Relaxed surfaces of CsNi2B2 (C2/m)

Miller indices refer to the conventional cell with roughly a = 4.7 Å, b = 6.1 Å, c = 6.5 Å, beta = 102.0°. A slab's termination, or an adsorbate's site, needn't be the most stable one. Unless it was free, the lattice is the bulk crystal's, which may come from another functional.

A (001) slab with Cs beyond the crystal's formula (4 B, 3 Cs and 4 Ni atoms), relaxed in r2SCAN:
11
Lattice="3.8708 0 0 -0.9565 3.7508 0 0 0 29.049" pbc="T T F"
Cs 1.689 2.174 8.363
B 0.518 0.666 11.281
Ni 2.438 1.106 11.349
Ni 0.469 2.636 11.349
B 2.389 3.074 11.422
Cs 1.071 1.379 14.525
B 2.668 3.434 17.627
Ni 1.673 0.122 17.7
Ni -0.295 1.652 17.7
B 1.625 2.092 17.768
Cs 0.454 0.584 20.686

A (001) slab (8 B, 4 Cs and 8 Ni atoms), relaxed in r2SCAN:
20
Lattice="4.7499 0 0 0 6.1132 0 0 0 29.049" pbc="T T F"
Cs 0.164 3.057 8.429
B 0.614 0 11.287
B 3.647 0 11.333
Ni 2.132 1.25 11.332
B 2.983 3.057 11.349
Ni 2.132 4.864 11.332
Ni 4.506 1.805 11.387
Ni 4.506 4.308 11.387
B 1.282 3.057 11.456
Cs 1.746 0 14.525
Cs 4.121 3.057 14.525
B 2.211 3.057 17.593
B 4.596 0 17.716
Ni 1.361 1.25 17.717
Ni 3.736 1.805 17.662
B 0.509 3.057 17.7
Ni 3.736 4.308 17.662
Ni 1.361 4.864 17.717
B 2.878 0 17.762
Cs 3.328 3.057 20.62

A (001) slab with Cs3 beyond the crystal's formula (4 B, 5 Cs and 4 Ni atoms), relaxed in r2SCAN:
13
Lattice="3.8708 0 0 -0.9565 3.7508 0 0 0 41.718" pbc="T T F"
Cs 1.083 1.394 9.731
Cs 1.001 1.289 14.652
B 2.692 3.465 17.615
Ni 1.698 0.153 17.686
Ni -0.271 1.683 17.686
B 1.648 2.121 17.761
Cs 0.3 0.386 20.859
Ni 2.773 0.619 24.032
B 1.866 2.402 23.957
Ni -0.086 2.84 24.032
B 0.822 1.058 24.103
Cs 2.513 3.234 27.066
Cs 2.431 3.128 31.987
